Relaxed structures from a DFT study of these cases:
- a 2-atom Pt cluster on monolayer h-BN
- a single Pt adatom on monolayer h-BN
- a 3-atom Pt cluster on monolayer h-BN
- a 4-atom Pt cluster on monolayer h-BN
- a 5-atom Pt cluster on monolayer h-BN
- a 6-atom Pt cluster on monolayer h-BN

They can include metastable forms and reference structures, such as a clean host or a free molecule. Learned potentials proposed many of the starting structures, and made any amorphous part.

A slab (B25N25Pt), relaxed in r2SCAN+rVV10:
51
Lattice="12.4975 0 0 6.2488 10.8232 0 0 0 18.5" pbc="T T F"
B 0.004 0.002 2.02
B 2.501 0 1.965
B 4.998 0 1.965
B 7.495 0.002 2.02
N 1.252 0.723 1.973
N 3.749 0.722 1.953
N 6.247 0.723 1.973
N 8.741 0.73 2.037
N 11.255 0.73 2.036
B 1.251 2.166 1.963
B 3.749 2.165 1.951
B 6.248 2.166 1.964
B 8.746 2.17 2
B 11.25 2.17 1.999
N 2.5 2.886 1.951
N 4.999 2.886 1.952
N 7.497 2.888 1.97
N 9.998 2.888 1.997
N 12.499 2.888 1.969
B 2.499 4.328 1.962
B 5 4.328 1.964
B 7.499 4.329 1.971
B 9.998 4.33 1.982
B 12.497 4.329 1.969
N 3.749 5.049 1.972
N 6.25 5.048 1.972
N 13.746 5.048 1.968
N 8.748 5.051 1.978
N 11.248 5.051 1.976
B 3.749 6.489 2.019
B 6.252 6.489 2.004
B 8.749 6.494 1.984
B 11.247 6.494 1.982
B 13.744 6.489 1.999
N 5.003 7.204 2.042
N 7.5 7.215 2.002
N 9.998 7.215 1.978
N 12.496 7.215 1.997
N 14.993 7.205 2.035
B 7.505 8.658 2.005
B 9.998 8.658 1.972
B 12.491 8.658 2.001
N 6.261 9.382 2.043
N 8.751 9.381 1.973
N 11.245 9.381 1.971
N 13.736 9.382 2.038
B 9.998 0.037 2.148
B 14.966 8.64 2.149
N 16.246 9.381 2.131
B 5.03 8.64 2.157
Pt 16.255 9.372 4.132

A slab (B25N25Pt), relaxed in r2SCAN+rVV10:
51
Lattice="12.4975 0 0 6.2488 10.8232 0 0 0 18.5" pbc="T T F"
B 5 0 1.982
B 7.498 -0.001 1.982
N 1.254 0.711 2.038
N 3.751 0.72 1.998
N 6.249 0.721 1.976
N 8.747 0.721 1.998
N 11.244 0.711 2.038
B 3.755 2.164 2
B 6.249 2.164 1.97
B 8.742 2.164 2.001
N 2.511 2.888 2.038
N 5.002 2.887 1.97
N 7.496 2.887 1.97
N 9.987 2.888 2.038
B 2.504 4.332 2.019
B 5 4.329 1.965
B 7.497 4.33 1.965
B 9.994 4.332 2.019
N 3.751 5.052 1.974
N 6.249 5.051 1.954
N 8.747 5.052 1.974
N 11.241 5.06 2.038
N 13.755 5.06 2.038
B 3.75 6.495 1.965
B 6.249 6.494 1.953
B 8.748 6.495 1.965
B 11.245 6.499 2.001
B 13.75 6.499 2.001
N 4.999 7.215 1.954
N 7.498 7.215 1.954
N 9.996 7.218 1.971
N 12.498 7.217 1.998
N 14.999 7.218 1.97
B 4.999 8.657 1.965
B 7.499 8.657 1.965
B 9.998 8.659 1.97
B 12.497 8.659 1.982
B 14.997 8.659 1.97
N 6.249 9.378 1.974
N 8.749 9.378 1.97
N 11.248 9.38 1.977
N 13.747 9.38 1.976
N 16.246 9.377 1.97
B 6.249 10.818 2.02
B 8.752 10.818 2.001
B 16.243 10.818 2.001
N 12.498 2.886 2.132
B 1.282 2.146 2.151
B 11.216 2.146 2.151
B 12.498 4.366 2.151
Pt 12.498 2.887 4.133

A slab (B25N25Pt), relaxed in PBEsol:
51
Lattice="12.5185 0 0 6.2592 10.8413 0 0 0 18.5311" pbc="T T F"
N 6.259 5.06 1.949
B 6.259 6.505 1.946
N 5.008 7.227 1.949
N 7.511 7.227 1.949
B 5.008 -0.001 1.984
B 7.51 0 1.984
N 3.758 0.722 2.004
N 6.259 0.723 1.978
N 8.761 0.722 2.004
B 3.763 2.168 2.008
B 6.259 2.168 1.97
B 8.756 2.168 2.008
N 5.011 2.892 1.972
N 7.508 2.892 1.972
B 2.509 4.34 2.027
B 5.009 4.337 1.962
B 7.51 4.337 1.962
B 10.01 4.339 2.027
N 3.758 5.061 1.973
N 8.761 5.061 1.973
B 3.757 6.506 1.962
B 8.762 6.506 1.962
B 11.264 6.511 2.008
B 13.774 6.511 2.008
N 10.012 7.23 1.972
N 12.519 7.23 2.005
N 15.025 7.23 1.972
B 5.007 8.672 1.962
B 7.512 8.672 1.962
B 10.015 8.673 1.971
B 12.518 8.674 1.984
B 15.022 8.673 1.971
N 6.259 9.393 1.973
N 8.764 9.393 1.972
N 11.267 9.396 1.978
N 13.77 9.396 1.978
N 16.273 9.393 1.972
B 6.259 10.836 2.027
B 8.767 10.835 2.008
B 16.27 10.836 2.008
N 1.257 0.709 2.053
N 11.262 0.709 2.052
N 2.518 2.893 2.053
N 10.001 2.893 2.052
N 12.519 2.891 2.098
N 11.258 5.07 2.053
N 13.78 5.07 2.053
B 1.284 2.15 2.168
B 11.235 2.15 2.167
B 12.518 4.374 2.168
Pt 12.518 2.892 4.079

A slab (B25N25Pt), relaxed in rev-vdW-DF2:
51
Lattice="12.5465 0 0 6.2732 10.8656 0 0 0 18.5725" pbc="T T F"
B 5.019 0 1.989
B 7.527 -0.001 1.989
N 1.259 0.713 2.046
N 3.766 0.723 2.006
N 6.273 0.724 1.984
N 8.781 0.724 2.006
N 11.288 0.714 2.046
B 3.77 2.173 2.008
B 6.273 2.173 1.978
B 8.777 2.173 2.008
N 2.521 2.899 2.046
N 5.021 2.898 1.978
N 7.525 2.898 1.978
N 10.026 2.899 2.046
B 2.514 4.348 2.027
B 5.02 4.346 1.972
B 7.527 4.346 1.972
B 10.033 4.349 2.027
N 3.766 5.072 1.981
N 6.273 5.071 1.961
N 8.781 5.072 1.982
N 11.285 5.08 2.046
N 13.809 5.08 2.046
B 3.765 6.52 1.973
B 6.273 6.519 1.96
B 8.782 6.521 1.973
B 11.289 6.525 2.009
B 13.804 6.525 2.009
N 5.019 7.243 1.962
N 7.527 7.243 1.962
N 10.035 7.246 1.978
N 12.547 7.246 2.006
N 15.058 7.246 1.978
B 5.018 8.691 1.973
B 7.528 8.691 1.973
B 10.037 8.693 1.978
B 12.546 8.693 1.99
B 15.055 8.693 1.978
N 6.273 9.415 1.982
N 8.783 9.414 1.978
N 11.292 9.417 1.984
N 13.801 9.417 1.984
N 16.31 9.414 1.978
B 6.273 10.861 2.027
B 8.786 10.861 2.008
B 16.307 10.86 2.009
N 12.547 2.897 2.14
B 1.287 2.155 2.159
B 11.26 2.155 2.159
B 12.547 4.383 2.16
Pt 12.547 2.898 4.149

A slab (B25N25Pt2, net moment 2 μB), relaxed in r2SCAN+rVV10:
52
Lattice="12.4975 0 0 6.2488 10.8232 0 0 0 18.5" pbc="T T F"
N 12.499 2.887 1.948
B 12.498 4.33 1.949
N 11.249 5.052 1.949
B 2.501 0 1.974
N 1.251 0.722 1.964
N 3.745 0.722 1.984
N 6.237 0.714 2.029
N 11.257 0.722 1.983
B 1.25 2.164 1.956
B 3.743 2.164 1.99
B 11.256 2.166 1.97
N 2.496 2.887 1.961
N 4.986 2.89 2.024
N 10.007 2.891 1.978
B 4.991 4.329 2.016
B 10.003 4.336 1.972
B 14.995 4.329 1.965
N 3.747 5.052 1.982
N 6.245 5.056 2.037
N 8.753 5.058 1.986
N 13.746 5.05 1.952
B 3.748 6.493 1.992
B 6.248 6.499 2.016
B 8.751 6.501 1.984
B 11.248 6.495 1.957
B 13.745 6.492 1.965
N 4.999 7.215 2.007
N 7.498 7.216 2
N 9.999 7.217 1.966
N 12.496 7.212 1.961
N 14.997 7.213 1.983
B 5.003 8.655 2.015
B 7.5 8.66 1.991
B 9.998 8.66 1.974
B 12.494 8.653 1.99
B 14.992 8.652 2.015
N 6.25 9.379 1.999
N 8.748 9.38 1.976
N 11.246 9.377 1.983
N 13.744 9.367 2.023
N 16.249 9.374 2.035
B 6.256 10.822 1.981
B 11.243 10.82 1.999
B 16.273 10.812 2.047
N 8.759 0.717 2.071
B 6.225 2.153 2.147
B 8.774 2.179 2.088
N 7.501 2.898 2.074
B 7.502 4.358 2.051
B 13.725 10.808 2.14
Pt 8.523 0.608 4.258
Pt 7.249 2.753 4.262

A slab (B25N25Pt2, net moment 2 μB), relaxed in r2SCAN+rVV10:
52
Lattice="12.4975 0 0 6.2488 10.8232 0 0 0 18.5" pbc="T T F"
B -0.001 -0.001 1.991
B 2.494 0 2.01
B 4.999 0.031 2.047
B 7.504 0 2.012
B 9.999 -0.001 1.992
N 1.249 0.722 1.99
N 3.746 0.726 2.001
N 6.252 0.726 2.004
N 8.749 0.722 1.993
N 11.248 0.721 1.986
B 3.747 2.172 1.988
B 6.251 2.172 1.989
B 8.749 2.165 1.986
B 11.248 2.164 1.984
B 13.746 2.165 1.984
N 2.498 2.887 1.979
N 4.999 2.887 1.984
N 7.5 2.887 1.981
N 9.998 2.886 1.981
N 12.497 2.886 1.98
B 2.499 4.33 1.981
B 4.999 4.332 1.983
B 7.499 4.33 1.981
B 9.998 4.329 1.983
B 12.498 4.329 1.982
N 8.748 5.049 1.98
N 11.248 5.049 1.984
N 13.748 5.049 1.979
N 3.749 5.051 1.982
N 6.249 5.051 1.982
B 3.75 6.494 1.99
B 6.248 6.494 1.99
B 8.746 6.49 1.996
B 11.248 6.49 2.007
B 13.75 6.49 1.996
N 4.999 7.215 1.989
N 7.498 7.215 1.997
N 9.996 7.209 2.009
N 12.5 7.209 2.008
N 14.998 7.215 1.997
B 4.999 8.658 1.99
B 7.493 8.657 2.004
B 15.003 8.656 2.005
N 6.247 9.38 1.99
N 8.742 9.38 2.02
N 13.753 9.38 2.023
N 16.248 9.38 1.991
B 9.974 8.643 2.098
B 12.521 8.643 2.095
N 11.248 9.386 2.125
Pt 11.232 9.334 4.29
Pt 11.189 8.571 6.476

A slab (B25N25Pt2, net moment 2 μB), relaxed in r2SCAN+rVV10:
52
Lattice="12.4975 0 0 6.2488 10.8232 0 0 0 18.5" pbc="T T F"
B 0.001 -0.001 1.985
B 2.5 0 1.982
B 4.999 0.001 1.986
B 7.498 0 1.981
B 9.998 -0.001 1.984
N 1.25 0.72 1.982
N 3.749 0.722 1.983
N 6.249 0.722 1.983
N 8.748 0.72 1.981
N 11.248 0.721 1.988
B 1.254 2.16 1.997
B 3.75 2.164 1.987
B 6.248 2.164 1.987
B 8.744 2.16 1.997
B 11.248 2.16 2.014
N 2.501 2.886 1.993
N 4.999 2.886 1.984
N 7.498 2.886 1.993
N 9.996 2.881 2.016
N 12.5 2.881 2.016
B 2.505 4.328 1.995
B 4.999 4.329 1.982
B 7.493 4.328 1.997
N 3.751 5.051 1.98
N 6.247 5.051 1.981
N 8.743 5.051 2.015
N 13.753 5.051 2.013
B 3.75 6.494 1.982
B 6.248 6.494 1.984
B 8.744 6.496 2.011
B 13.751 6.496 2.009
N 4.999 7.216 1.978
N 7.498 7.216 1.987
N 9.995 7.22 2.012
N 12.501 7.22 2.01
N 14.998 7.216 1.984
B 4.999 8.659 1.98
B 7.498 8.659 1.984
B 9.996 8.665 1.994
B 12.499 8.664 1.993
B 14.998 8.659 1.982
N 6.249 9.38 1.979
N 8.747 9.381 1.981
N 11.248 9.381 1.99
N 13.748 9.381 1.979
N 16.247 9.38 1.978
B 9.972 4.314 2.09
B 12.524 4.314 2.092
B 11.248 6.525 2.088
N 11.248 5.051 2.152
Pt 11.249 5.061 4.316
Pt 11.296 5.056 6.627

A slab (B25N25Pt2, net moment 2 μB), relaxed in PBEsol:
52
Lattice="12.5185 0 0 6.2592 10.8413 0 0 0 18.5311" pbc="T T F"
B 1.253 2.168 1.945
N 12.521 2.892 1.937
B 12.52 4.337 1.935
N 11.268 5.061 1.939
N 13.769 5.059 1.938
B 11.267 6.506 1.947
B 2.505 0 1.966
N 1.254 0.723 1.955
N 3.751 0.723 1.984
N 11.278 0.724 1.992
B 3.748 2.168 1.993
B 11.276 2.17 1.973
N 2.499 2.892 1.951
N 4.991 2.896 2.045
N 10.027 2.898 1.991
B 4.999 4.336 2.024
B 10.021 4.344 1.976
B 15.02 4.336 1.954
N 3.752 5.06 1.976
N 6.253 5.066 2.046
N 8.769 5.068 1.997
B 3.754 6.504 1.984
B 6.258 6.51 2.016
B 8.766 6.513 1.983
B 13.768 6.503 1.954
N 5.006 7.227 2.003
N 7.511 7.229 1.997
N 10.016 7.229 1.958
N 12.517 7.223 1.952
N 15.021 7.224 1.976
B 5.012 8.669 2.014
B 7.513 8.674 1.985
B 10.015 8.674 1.967
B 12.514 8.667 1.994
B 15.017 8.666 2.023
N 6.26 9.395 1.996
N 8.762 9.396 1.967
N 11.264 9.392 1.984
N 13.766 9.38 2.044
N 16.277 9.387 2.043
B 6.268 10.84 1.98
B 11.26 10.838 2.01
N 6.243 0.713 2.064
N 8.775 0.717 2.082
B 8.792 2.184 2.122
N 7.513 2.904 2.088
B 7.514 4.37 2.075
B 16.305 10.827 2.07
B 6.231 2.156 2.193
B 13.745 10.823 2.188
Pt 8.548 0.618 4.202
Pt 7.278 2.766 4.209

A slab (B25N25Pt2, net moment 2 μB), relaxed in rev-vdW-DF2:
52
Lattice="12.5465 0 0 6.2732 10.8656 0 0 0 18.5725" pbc="T T F"
B 2.51 0 1.978
N 1.256 0.724 1.967
N 3.76 0.724 1.99
N 11.301 0.725 1.992
B 1.256 2.172 1.958
B 3.758 2.173 1.995
B 11.3 2.174 1.978
N 2.505 2.899 1.963
N 5.005 2.902 2.035
N 10.046 2.903 1.991
N 12.548 2.898 1.95
B 5.011 4.345 2.019
B 12.547 4.347 1.95
B 15.053 4.346 1.965
B 10.042 4.353 1.98
N 3.761 5.072 1.982
N 6.269 5.076 2.039
N 8.788 5.078 1.996
N 11.293 5.072 1.952
N 13.8 5.07 1.953
B 3.763 6.519 1.99
B 6.272 6.524 2.016
B 8.785 6.527 1.988
B 11.292 6.52 1.96
B 13.799 6.518 1.966
N 5.018 7.243 2.005
N 7.528 7.245 2.002
N 10.038 7.245 1.969
N 12.546 7.24 1.963
N 15.055 7.241 1.982
B 5.022 8.689 2.014
B 7.529 8.693 1.994
B 10.037 8.694 1.979
B 12.543 8.688 1.995
B 15.051 8.687 2.019
N 6.274 9.416 2.001
N 8.782 9.416 1.98
N 11.29 9.413 1.99
N 13.798 9.403 2.034
N 16.313 9.411 2.038
B 6.281 10.864 1.986
B 11.286 10.862 2.009
N 6.26 0.717 2.051
N 8.794 0.72 2.11
B 8.81 2.188 2.117
N 7.53 2.909 2.114
B 7.531 4.377 2.071
B 16.339 10.853 2.067
B 6.247 2.161 2.175
B 13.777 10.849 2.169
Pt 8.556 0.601 4.282
Pt 7.272 2.768 4.287

A slab (B25N25Pt2, net moment 2 μB), relaxed in PBEsol:
52
Lattice="12.5185 0 0 6.2592 10.8413 0 0 0 18.5311" pbc="T T F"
B -0.002 -0.001 1.988
B 2.498 0.001 2.022
B 7.517 0 2.022
B 10.016 -0.001 1.989
N 1.251 0.723 1.99
N 3.751 0.73 2.016
N 6.264 0.73 2.017
N 8.764 0.722 1.991
N 11.266 0.722 1.98
B 3.753 2.177 1.993
B 6.262 2.176 1.994
B 8.764 2.169 1.981
B 11.267 2.167 1.975
B 13.769 2.169 1.98
N 2.502 2.893 1.978
N 5.008 2.893 1.986
N 7.513 2.893 1.978
N 10.015 2.89 1.972
N 12.518 2.89 1.972
B 2.504 4.338 1.977
B 5.008 4.339 1.981
B 7.512 4.338 1.978
B 10.015 4.335 1.977
B 12.519 4.335 1.977
N 3.756 5.06 1.98
N 6.26 5.06 1.98
N 8.763 5.057 1.977
N 11.267 5.056 1.98
N 13.771 5.057 1.977
B 3.756 6.505 1.99
B 6.259 6.505 1.99
B 8.761 6.5 2.003
B 11.267 6.499 2.018
B 13.773 6.501 2.003
N 5.008 7.228 1.988
N 7.511 7.227 2.003
N 10.013 7.218 2.028
N 12.521 7.219 2.028
N 15.023 7.227 2.003
B 5.008 8.672 1.989
B 7.505 8.671 2.013
B 15.028 8.671 2.014
N 6.257 9.396 1.99
N 8.755 9.397 2.042
N 13.778 9.396 2.043
N 16.276 9.396 1.991
B 5.008 0.033 2.065
B 9.99 8.656 2.131
B 12.542 8.657 2.126
N 11.265 9.404 2.103
Pt 11.265 9.36 4.217
Pt 11.248 8.697 6.441

A slab (B25N25Pt2, net moment 2 μB), relaxed in rev-vdW-DF2:
52
Lattice="12.5465 0 0 6.2732 10.8656 0 0 0 18.5725" pbc="T T F"
B -0.001 -0.001 1.998
B 2.505 0 2.017
B 7.533 0 2.018
B 10.039 -0.001 1.999
N 1.255 0.724 1.997
N 3.761 0.73 2.01
N 6.277 0.73 2.012
N 8.783 0.724 1.999
N 11.292 0.724 1.993
B 1.254 2.174 1.991
B 3.762 2.181 1.996
B 6.275 2.181 1.997
B 8.783 2.174 1.993
B 11.292 2.172 1.991
N 2.508 2.899 1.987
N 5.019 2.899 1.991
N 7.529 2.899 1.988
N 10.037 2.896 1.988
N 12.547 2.896 1.987
B 2.509 4.348 1.989
B 5.019 4.349 1.991
B 7.528 4.348 1.989
B 10.037 4.345 1.99
B 12.547 4.345 1.989
N 3.764 5.071 1.99
N 6.273 5.071 1.991
N 8.782 5.069 1.987
N 11.292 5.069 1.99
N 13.801 5.069 1.987
B 3.764 6.519 1.998
B 6.273 6.519 1.999
B 8.78 6.516 2.004
B 11.292 6.515 2.013
B 13.804 6.516 2.003
N 5.018 7.243 1.997
N 7.527 7.243 2.006
N 10.035 7.237 2.018
N 12.548 7.237 2.016
N 15.057 7.243 2.005
B 5.019 8.691 1.998
B 7.523 8.691 2.012
B 15.061 8.691 2.012
N 6.272 9.417 1.997
N 8.777 9.417 2.03
N 13.807 9.417 2.031
N 16.312 9.416 1.998
B 5.019 0.031 2.058
B 10.014 8.676 2.115
B 12.569 8.677 2.105
N 11.292 9.424 2.132
Pt 11.28 9.368 4.305
Pt 11.237 8.595 6.512

A slab (B25N25Pt3), relaxed in r2SCAN+rVV10:
53
Lattice="12.4975 0 0 6.2488 10.8232 0 0 0 18.5" pbc="T T F"
B 5.006 0.001 1.974
B 7.498 -0.001 1.962
B 9.991 -0.001 1.987
N 3.757 0.726 1.977
N 6.25 0.722 1.953
N 8.744 0.722 1.965
N 11.235 0.726 2.015
B 3.754 2.17 1.975
B 6.249 2.165 1.955
B 8.745 2.164 1.971
B 11.24 2.165 2.018
B 13.751 2.192 2.046
N 2.504 2.894 1.99
N 5 2.887 1.954
N 7.497 2.885 1.959
N 9.995 2.888 1.989
N 12.493 2.892 2.044
B 2.502 4.336 1.991
B 4.999 4.33 1.962
B 7.496 4.327 1.97
B 9.997 4.329 2
B 12.497 4.335 2.027
N 6.248 5.047 1.963
N 8.748 5.048 1.988
N 3.75 5.052 1.97
N 11.248 5.051 2.019
N 13.748 5.052 2.01
B 3.75 6.495 1.975
B 6.245 6.489 1.984
B 8.745 6.487 2.016
B 11.252 6.491 2.027
B 13.75 6.495 2
N 4.998 7.213 1.975
N 7.496 7.202 2.012
N 10.001 7.209 2.043
N 12.499 7.215 2.01
N 14.997 7.215 1.98
B 10.023 8.648 2.045
B 12.505 8.658 1.991
B 14.998 8.659 1.976
B 17.493 8.656 1.984
N 6.239 9.374 1.997
N 11.256 9.38 1.99
N 13.749 9.38 1.971
N 16.244 9.38 1.976
B 2.522 0.013 2.084
N 1.248 0.736 2.062
B 7.479 8.644 2.104
N 8.76 9.371 2.062
B 18.724 10.814 2.107
Pt 1.055 0.553 4.285
Pt 8.507 9.298 4.286
Pt 7.633 10.18 6.413

A slab (B25N25Pt3), relaxed in r2SCAN+rVV10:
53
Lattice="12.4975 0 0 6.2488 10.8232 0 0 0 18.5" pbc="T T F"
N 6.234 0.72 1.74
N 8.763 0.721 1.738
B 4.994 0.002 1.849
B 10.003 0.002 1.848
B 0.002 0 1.917
B 2.498 0 1.917
B 7.499 0.03 1.942
N 1.25 0.722 1.923
N 3.744 0.722 1.881
N 11.253 0.722 1.88
B 3.742 2.164 1.935
B 11.255 2.164 1.935
N 6.25 9.378 1.945
N 8.746 9.378 1.946
N 11.243 9.379 1.941
N 16.251 9.379 1.94
B 6.224 2.144 1.979
B 8.773 2.144 1.981
B 1.25 2.166 1.951
N 2.497 2.89 1.97
N 4.989 2.888 1.974
N 10.008 2.888 1.975
N 12.501 2.89 1.97
B 12.499 4.33 2.04
B 14.996 4.33 2.039
N 7.498 7.212 2.049
B 5.003 8.658 1.98
B 7.498 8.657 1.982
B 9.994 8.658 1.982
N 7.498 2.868 2.116
B 4.994 4.324 2.055
B 7.498 4.336 2.12
B 10.003 4.324 2.058
N 6.25 5.045 2.103
N 8.747 5.045 2.106
N 3.749 5.052 2.066
N 11.248 5.052 2.068
N 13.747 5.057 2.074
B 3.752 6.494 2.083
B 6.249 6.493 2.073
B 8.748 6.493 2.075
B 11.245 6.494 2.086
B 13.747 6.498 2.116
N 5.001 7.215 2.053
N 9.996 7.214 2.055
N 12.495 7.221 2.119
N 14.999 7.221 2.116
B 12.478 8.661 2.084
B 15.017 8.661 2.083
N 13.747 9.391 2.144
Pt 7.506 2.015 4.213
Pt 13.752 10.355 4.229
Pt 7.512 0.797 6.318

A slab (B25N25Pt3), relaxed in r2SCAN+rVV10:
53
Lattice="12.4975 0 0 6.2488 10.8232 0 0 0 18.5" pbc="T T F"
B 2.5 0 1.95
B -0.001 0 1.962
B 5 0 1.961
N 1.25 0.721 1.951
N 3.75 0.72 1.95
N 6.25 0.72 1.975
N 8.748 0.722 1.98
N 11.247 0.72 1.975
B 1.246 2.158 1.966
B 3.753 2.158 1.967
B 6.254 2.158 1.993
B 8.748 2.162 2.001
B 11.243 2.158 1.992
N 2.5 2.877 1.961
N 5.003 2.878 1.986
N 7.5 2.885 2.014
N 9.997 2.886 2.013
N 12.493 2.878 1.985
B 5.021 4.313 2.04
B 7.504 4.327 2.03
B 9.993 4.327 2.029
B 12.476 4.313 2.038
N 6.256 5.052 2.047
N 8.748 5.051 2.022
N 11.241 5.052 2.045
B 6.253 6.502 2.02
B 8.748 6.495 1.998
B 11.243 6.502 2.018
N 5.011 7.225 2.024
N 7.501 7.218 1.986
N 9.995 7.218 1.985
N 12.486 7.225 2.022
N 14.997 7.229 1.989
B 5.002 8.665 1.991
B 7.5 8.662 1.967
B 9.997 8.662 1.966
B 12.495 8.665 1.99
B 14.997 8.662 1.985
N 6.252 9.383 1.966
N 8.748 9.382 1.953
N 11.245 9.383 1.965
N 13.745 9.383 1.98
N 16.249 9.383 1.981
B 13.748 10.822 1.978
B 16.246 10.822 1.978
B 2.5 4.302 2.058
N 3.762 5.042 2.055
N 13.735 5.042 2.052
B 13.746 6.519 2.129
B 16.248 6.519 2.13
Pt 3.699 5.417 4.258
Pt 13.795 5.415 4.255
Pt 14.993 5.919 6.348

A slab (B25N25Pt3), relaxed in r2SCAN+rVV10:
53
Lattice="12.4975 0 0 6.2488 10.8232 0 0 0 18.5" pbc="T T F"
N 3.757 0.726 1.945
N 6.25 0.722 1.943
B 6.249 2.165 1.946
N 5 2.887 1.942
B 2.523 0.013 2.047
B 5.006 0.001 1.955
B 7.499 0 1.96
B 9.991 -0.001 1.989
N 1.249 0.736 2.031
N 8.744 0.723 1.966
N 11.234 0.726 2.017
B 3.754 2.171 1.954
B 8.745 2.164 1.975
B 11.239 2.165 2.026
B 13.751 2.191 2.037
N 2.504 2.893 1.979
N 7.497 2.886 1.958
N 9.995 2.888 2
B 2.503 4.336 1.993
B 4.998 4.329 1.959
B 7.496 4.327 1.975
B 9.997 4.329 2.016
B 12.497 4.335 2.044
N 6.247 5.047 1.966
N 8.748 5.047 2
N 3.75 5.052 1.973
N 11.248 5.051 2.041
N 13.748 5.052 2.024
B 3.75 6.495 1.981
B 6.245 6.488 1.989
B 8.744 6.486 2.026
B 11.253 6.491 2.044
B 13.75 6.495 2.013
N 4.997 7.213 1.979
N 7.496 7.201 2.018
N 12.499 7.215 2.024
N 14.997 7.216 1.988
B 10.023 8.648 2.037
B 12.505 8.658 1.994
B 14.998 8.659 1.981
B 17.493 8.656 1.984
N 6.238 9.374 1.992
N 8.76 9.371 2.031
N 11.257 9.38 1.98
N 13.749 9.38 1.973
N 16.244 9.38 1.979
N 12.493 2.892 2.057
N 10.001 7.209 2.057
B 7.479 8.644 2.109
B 18.724 10.813 2.108
Pt 1.041 0.544 4.243
Pt 8.489 9.288 4.243
Pt 7.582 10.15 6.365

A slab (B25N25Pt3, net moment 2 μB), relaxed in r2SCAN+rVV10:
53
Lattice="12.4975 0 0 6.2488 10.8232 0 0 0 18.5" pbc="T T F"
N 4.989 7.202 1.737
N 6.255 9.396 1.734
B 0.004 0.004 1.846
B 3.748 6.488 1.849
B 2.503 0.005 1.94
N 1.252 0.726 1.885
N 11.248 0.726 1.94
B 1.251 2.166 1.922
N 2.5 2.886 1.93
N 12.497 2.888 1.949
B 2.499 4.328 1.922
B 4.997 4.324 1.94
N 3.747 5.046 1.887
N 14.993 7.213 1.943
B 5.027 8.643 1.927
B 5 0.001 2.042
N 3.753 0.723 1.976
B 3.75 2.164 1.957
B 6.249 2.164 2.042
B 11.249 2.169 1.982
N 5 2.882 1.975
B 12.497 4.33 1.986
N 6.245 5.04 1.98
N 13.745 5.05 1.951
B 6.22 6.482 1.991
B 13.744 6.491 1.984
B 7.493 8.69 1.995
N 8.756 9.389 1.981
B 7.5 -0.001 2.113
B 10.006 0.021 2.08
N 6.252 0.72 2.076
N 8.752 0.722 2.11
B 8.749 2.168 2.081
N 7.499 2.885 2.066
N 9.998 2.887 2.053
B 7.493 4.328 2.055
B 9.998 4.329 2.072
N 8.746 5.051 2.097
N 11.246 5.052 2.05
B 8.761 6.487 2.115
B 11.248 6.494 2.073
N 7.493 7.218 2.082
N 9.997 7.217 2.098
N 12.497 7.215 2.055
B 14.983 8.642 2.081
B 9.996 8.665 2.056
B 12.495 8.656 2.082
N 11.249 9.38 2.067
N 13.749 9.377 2.111
N 16.256 9.375 2.136
Pt 6.819 7.621 4.121
Pt 17.058 8.913 4.192
Pt 5.674 8.303 6.232

A slab (B25N25Pt3, net moment 2 μB), relaxed in r2SCAN+rVV10:
53
Lattice="12.4975 0 0 6.2488 10.8232 0 0 0 18.5" pbc="T T F"
B 5.001 0.001 1.905
B 7.5 0 1.873
B 9.997 0 1.915
N 3.75 0.722 1.93
N 6.249 0.72 1.875
N 8.748 0.722 1.886
N 11.248 0.723 1.948
B 3.754 2.163 1.947
B 6.252 2.162 1.908
B 8.748 2.164 1.92
N 5.001 2.878 1.929
N 7.5 2.885 1.93
N 9.999 2.885 1.946
B 13.748 6.497 1.933
N 12.499 7.215 1.921
N 14.993 7.219 1.909
B 12.5 8.659 1.9
B 14.997 8.662 1.893
N 11.248 9.38 1.921
N 13.746 9.381 1.868
N 16.247 9.382 1.915
B 2.502 0.008 1.99
B 12.495 0.003 2.01
N 1.25 0.722 1.999
B 11.246 2.164 1.952
B 13.744 2.163 1.982
N 2.499 2.884 1.983
N 12.497 2.886 1.972
B 7.492 4.327 2.037
B 9.999 4.325 2.003
B 12.495 4.327 1.972
B 14.981 4.321 2.014
N 11.248 5.05 1.987
N 13.744 5.051 1.968
B 11.256 6.492 1.981
B 16.244 6.521 2.027
N 4.99 7.224 2.047
N 10.006 7.216 2.047
B 10.005 8.662 2.009
B 17.491 8.656 2.021
B 5.021 4.312 2.066
N 6.254 5.039 2.078
N 8.753 5.045 2.084
N 3.745 5.05 2.102
N 6.246 9.386 2.089
N 8.754 9.387 2.053
B 8.783 6.471 2.214
B 7.497 8.7 2.223
N 7.518 7.227 2.423
B 6.177 6.457 2.495
Pt 3.852 4.957 4.404
Pt 7.977 7.474 4.381
Pt 5.821 6.336 4.672

A slab (B25N25Pt3), relaxed in r2SCAN+rVV10:
53
Lattice="12.4975 0 0 6.2488 10.8232 0 0 0 18.5" pbc="T T F"
N 6.247 0.71 1.903
N 8.75 0.71 1.902
N 7.498 2.881 1.926
N 7.498 7.222 1.941
N 12.5 7.218 1.937
N 14.995 7.218 1.937
B 5 8.657 1.946
B 9.997 8.657 1.946
B 12.498 8.657 1.907
B 14.997 8.657 1.907
N 11.247 9.379 1.921
N 13.747 9.377 1.877
N 16.247 9.379 1.92
B 11.244 10.814 1.947
B 13.747 10.812 1.885
B 16.25 10.814 1.947
N 3.746 0.713 2.011
N 11.251 0.713 2.01
B 6.256 2.134 2.011
B 8.742 2.134 2.01
N 3.738 5.062 2.045
N 6.247 5.068 1.995
N 8.75 5.068 1.996
N 11.259 5.062 2.045
N 13.747 5.053 2.024
B 6.249 6.502 1.965
B 8.748 6.502 1.965
B 11.251 6.501 1.98
B 13.747 6.497 1.965
B 16.244 6.501 1.98
N 4.996 7.22 1.957
N 10.001 7.22 1.957
B 7.499 8.658 1.954
N 6.249 9.38 1.96
N 8.748 9.379 1.961
B 6.253 10.815 2.01
B 8.745 10.815 2.01
N 1.25 0.72 2.054
B 3.724 2.142 2.111
B 11.272 2.142 2.11
B 1.25 2.16 2.102
N 2.496 2.886 2.116
N 4.995 2.877 2.132
N 10.002 2.877 2.131
N 12.501 2.886 2.116
B 12.499 4.338 2.068
B 14.996 4.338 2.069
B 7.498 4.356 2.081
B 5.001 4.366 2.173
B 9.996 4.366 2.174
Pt 7.499 3.106 4.236
Pt 5.032 3.204 4.227
Pt 9.965 3.205 4.228
